Relaxed structures: P63/mmc MnAs(10-10) on Pn-3m Ag2O(110)

3 cells of MnAs(10-10) on 2 of Ag2O(110), with [1-21-3] along [1-10]; the film is strained by +3.3% and −4.0% in the plane and +0.4% along its normal. The learned potential PET-MAD placed the film on the substrate, for up to three pairs of terminations. DFT then relaxed up to 6 Å on each side of the interface, with the rest of the substrate held and the rest of the film rigid, and the same atoms of each slab alone.

The interface (56 Ag, 24 As, 24 Mn and 28 O atoms), relaxed in r2SCAN+rVV10:
132
Lattice="0 6.6872 0 -9.4571 0 0 0 0 48" pbc="T T F"
Ag -7.308 0.013 6.75
Ag -2.579 0.013 6.75
O -9.364 0.017 7.419
O -4.635 0.017 7.419
O -6.927 3.36 7.506
O -2.198 3.36 7.506
Ag -5.609 1.828 7.695
Ag -0.881 1.828 7.695
Ag -5.596 4.883 7.683
Ag -0.867 4.883 7.683
Ag -8.107 3.36 9.165
Ag -3.379 3.36 9.165
Ag -8.45 0.007 9.33
Ag -3.721 0.007 9.33
O -9.372 3.356 10.812
O -4.643 3.356 10.812
O -7.077 0.013 10.897
O -2.348 0.013 10.897
Ag -5.864 1.687 10.867
Ag -1.135 1.687 10.867
Ag -5.866 5.024 10.874
Ag -1.137 5.024 10.874
Ag -8.275 0 12.549
Ag -3.546 0 12.549
Ag -8.275 3.344 12.549
Ag -3.546 3.344 12.549
O -4.729 0 14.221
O 0 0 14.221
Ag -5.911 1.672 14.221
Ag -1.182 1.672 14.221
O -7.093 3.344 14.221
O -2.364 3.344 14.221
Ag -5.911 5.015 14.221
Ag -1.182 5.015 14.221
Ag -8.275 0 15.893
Ag -3.546 0 15.893
Ag -8.275 3.344 15.893
Ag -3.546 3.344 15.893
O -7.093 0 17.564
O -2.364 0 17.564
Ag -5.911 1.672 17.564
Ag -1.182 1.672 17.564
O -4.729 3.344 17.564
O 0 3.344 17.564
Ag -5.911 5.015 17.564
Ag -1.182 5.015 17.564
Ag -8.275 0 19.236
Ag -3.546 0 19.236
Ag -8.275 3.344 19.236
Ag -3.546 3.344 19.236
O -4.729 0 20.908
O 0 0 20.908
Ag -5.911 1.672 20.908
Ag -1.182 1.672 20.908
O -7.093 3.344 20.908
O -2.364 3.344 20.908
Ag -5.911 5.015 20.908
Ag -1.182 5.015 20.908
Ag -8.275 0 22.58
Ag -3.546 0 22.58
Ag -8.275 3.344 22.58
Ag -3.546 3.344 22.58
Ag -1.24 5.138 24.137
O -6.919 6.61 24.149
Ag -5.74 1.641 24.209
Ag -1.341 1.842 24.161
O -0.02 3.483 24.233
O -2.502 0.09 24.316
Ag -5.693 4.952 24.32
O -4.476 3.274 24.42
Ag -8.449 0.385 25.471
Ag -7.767 3.457 25.568
Ag -3.825 0.117 25.941
Ag -3.056 3.549 26.057
O -0.67 1 26.473
Ag -1.46 5.642 26.911
Ag -6.314 1.723 27.028
Ag -0.52 3.077 27.274
Ag -5.957 4.455 27.312
O -5.057 6.579 27.654
Ag -2.719 1.857 28.332
Ag -9.297 0.493 28.553
O -4.455 3.553 28.964
O -7.491 5.676 29.012
As -7.613 2.436 29.265
As -1.277 4.606 29.306
As -4.479 0.131 29.354
Mn -5.282 2.456 30.296
Mn -8.31 4.618 30.318
Mn -3.67 4.568 30.314
Mn -6.847 0.145 30.354
Mn -2.047 0.126 30.437
Mn -0.526 2.417 30.446
As -9.185 0.164 31.486
As -2.881 2.357 31.464
As -6.007 4.632 31.532
As -6.031 1.295 32.507
As -9.149 3.548 32.545
As -2.913 5.694 32.533
Mn -8.399 1.293 33.612
Mn -3.665 1.268 33.611
Mn -6.814 3.505 33.645
Mn -2.078 3.493 33.611
Mn -0.533 5.746 33.629
Mn -5.253 5.75 33.65
As -1.304 1.28 34.697
As -4.456 3.509 34.697
As -7.608 5.738 34.697
As -4.456 0.165 35.779
As -7.608 2.394 35.779
As -1.304 4.623 35.779
Mn -6.82 0.165 36.861
Mn -2.092 0.165 36.861
Mn -5.244 2.394 36.861
Mn -0.516 2.394 36.861
Mn -8.396 4.623 36.861
Mn -3.668 4.623 36.861
As -9.185 0.165 37.944
As -2.88 2.394 37.944
As -6.032 4.623 37.944
As -6.032 1.28 39.026
As -9.185 3.509 39.026
As -2.88 5.738 39.026
Mn -8.396 1.28 40.108
Mn -3.668 1.28 40.108
Mn -6.82 3.509 40.108
Mn -2.092 3.509 40.108
Mn -5.244 5.738 40.108
Mn -0.516 5.738 40.108
As -1.304 1.28 41.19
As -4.456 3.509 41.19
As -7.608 5.738 41.19

The strained slab of P63/mmc MnAs(10-10) alone (24 As and 24 Mn atoms), relaxed in r2SCAN+rVV10:
48
Lattice="0 6.6872 0 -9.4571 0 0 0 0 25.6" pbc="T T F"
As -4.495 0.149 6.954
As -7.647 2.378 6.954
As -1.342 4.607 6.954
Mn -2.161 0.111 8.017
Mn -6.829 0.187 8.016
Mn -5.313 2.34 8.017
Mn -0.524 2.416 8.016
Mn -8.466 4.569 8.017
Mn -3.676 4.645 8.016
As -9.223 0.149 8.944
As -2.919 2.378 8.944
As -6.071 4.607 8.944
As -6.071 1.263 10.205
As -9.224 3.492 10.205
As -2.919 5.721 10.205
Mn -8.443 1.256 11.179
Mn -3.7 1.271 11.178
Mn -6.852 3.5 11.178
Mn -2.138 3.485 11.179
Mn -5.29 5.714 11.179
Mn -0.548 5.729 11.178
As -1.343 1.263 12.259
As -4.495 3.493 12.259
As -7.647 5.722 12.259
As -4.495 0.149 13.341
As -7.647 2.378 13.341
As -1.343 4.607 13.341
Mn -6.859 0.149 14.423
Mn -2.131 0.149 14.423
Mn -5.283 2.378 14.423
Mn -0.555 2.378 14.423
Mn -8.436 4.607 14.423
Mn -3.707 4.607 14.423
As -9.224 0.149 15.506
As -2.919 2.378 15.506
As -6.071 4.607 15.506
As -6.071 1.263 16.588
As -9.224 3.493 16.588
As -2.919 5.722 16.588
Mn -8.436 1.263 17.67
Mn -3.707 1.263 17.67
Mn -6.859 3.493 17.67
Mn -2.131 3.493 17.67
Mn -5.283 5.722 17.67
Mn -0.555 5.722 17.67
As -1.343 1.263 18.752
As -4.495 3.493 18.752
As -7.647 5.722 18.752
